Relaxed structures: NbSeTe

Sheets with different numbers of (0001) layers were taken from layered NbSeTe, stacked as in the bulk. Indices refer to the conventional cell of the ordered crystal (R3m). Each sheet stands free in vacuum, and its atoms and in-plane lattice relaxed.

NbSeTe (R3m), relaxed in r2SCAN+D3(BJ) (our DFT code):
{"group": "R3m", "cell": {"a": 3.573, "c": 19.887}, "sites": [["Nb", "3a", 0, 0, 0.0005], ["Se", "3a", 0, 0, 0.7461], ["Te", "3a", 0, 0, 0.5717]]}

NbSeTe (R3m), relaxed in rVV10 (our DFT code):
{"group": "R3m", "cell": {"a": 3.624, "c": 20.089}, "sites": [["Nb", "3a", 0, 0, 0.0006], ["Se", "3a", 0, 0, 0.7468], ["Te", "3a", 0, 0, 0.5709]]}

NbSeTe (R3m), relaxed in LDA (VASP):
{"group": "R3m", "cell": {"a": 3.512, "c": 19.285}, "sites": [["Nb", "3a", 0, 0, 0.9994], ["Se", "3a", 0, 0, 0.2505], ["Te", "3a", 0, 0, 0.4317]]}

A sheet of NbSeTe (R3m), 1 layer, relaxed in r2SCAN+D3(BJ) (our DFT code):
3
Lattice="3.5825 0 0 -1.7913 3.1026 0 0 0 16.5346" pbc="T T F"
Te 1.791 1.034 6.533
Nb 0 2.068 8.434
Se 1.791 1.034 10.002

A sheet of NbSeTe (R3m), 1 layer, relaxed in rVV10 (our DFT code):
3
Lattice="3.6241 0 0 -1.812 3.1386 0 0 0 16.5346" pbc="T T F"
Te 1.812 1.046 6.5
Nb 0 2.092 8.436
Se 1.812 1.046 10.034

A sheet of NbSeTe (R3m), 1 layer, relaxed in LDA (VASP):
3
Lattice="3.5166 0 0 -1.7583 3.0455 0 0 0 16.5346" pbc="T T F"
Te 1.758 1.015 6.524
Nb 0 2.03 8.435
Se 1.758 1.015 10.011

A sheet of NbSeTe (R3m), 2 layers, relaxed in r2SCAN+D3(BJ) (our DFT code):
6
Lattice="3.5776 0 0 -1.7888 3.0983 0 0 0 23.2233" pbc="T T F"
Te 1.789 1.033 6.552
Nb 0 2.066 8.455
Se 1.789 1.033 10.023
Te 0 0 13.202
Nb 1.789 1.033 15.102
Se 0 0 16.672

A sheet of NbSeTe (R3m), 2 layers, relaxed in rVV10 (our DFT code):
6
Lattice="3.6235 0 0 -1.8117 3.138 0 0 0 23.2233" pbc="T T F"
Te 1.812 1.046 6.489
Nb 0 2.092 8.426
Se 1.812 1.046 10.025
Te 0 0 13.199
Nb 1.812 1.046 15.134
Se 0 0 16.732

A sheet of NbSeTe (R3m), 2 layers, relaxed in LDA (VASP):
6
Lattice="3.5143 0 0 -1.7572 3.0435 0 0 0 23.2233" pbc="T T F"
Te 1.757 1.014 6.648
Nb 0 2.029 8.56
Se 1.757 1.014 10.144
Te 0 0 13.086
Nb 1.757 1.014 14.996
Se 0 0 16.573

A sheet of NbSeTe (R3m), 3 layers, relaxed in r2SCAN+D3(BJ) (our DFT code):
9
Lattice="3.5758 0 0 -1.7879 3.0968 0 0 0 29.9121" pbc="T T F"
Te 1.788 1.032 6.575
Nb 0 2.065 8.48
Se 1.788 1.032 10.048
Te 0 0 13.224
Nb 1.788 1.032 15.124
Se 0 0 16.692
Te 0 2.065 19.865
Nb 0 0 21.765
Se 0 2.065 23.336

A sheet of NbSeTe (R3m), 3 layers, relaxed in rVV10 (our DFT code):
9
Lattice="3.6235 0 0 -1.8118 3.1381 0 0 0 29.9121" pbc="T T F"
Te 1.812 1.046 6.485
Nb 0 2.092 8.423
Se 1.812 1.046 10.023
Te 0 0 13.19
Nb 1.812 1.046 15.125
Se 0 0 16.724
Te 0 2.092 19.89
Nb 0 0 21.825
Se 0 2.092 23.423

A sheet of NbSeTe (R3m), 3 layers, relaxed in LDA (VASP):
9
Lattice="3.5134 0 0 -1.7567 3.0427 0 0 0 29.9121" pbc="T T F"
Te 1.757 1.014 6.775
Nb 0 2.028 8.689
Se 1.757 1.014 10.273
Te 0 0 13.214
Nb 1.757 1.014 15.123
Se 0 0 16.707
Te 0 2.028 19.643
Nb 0 0 21.553
Se 0 2.028 23.131
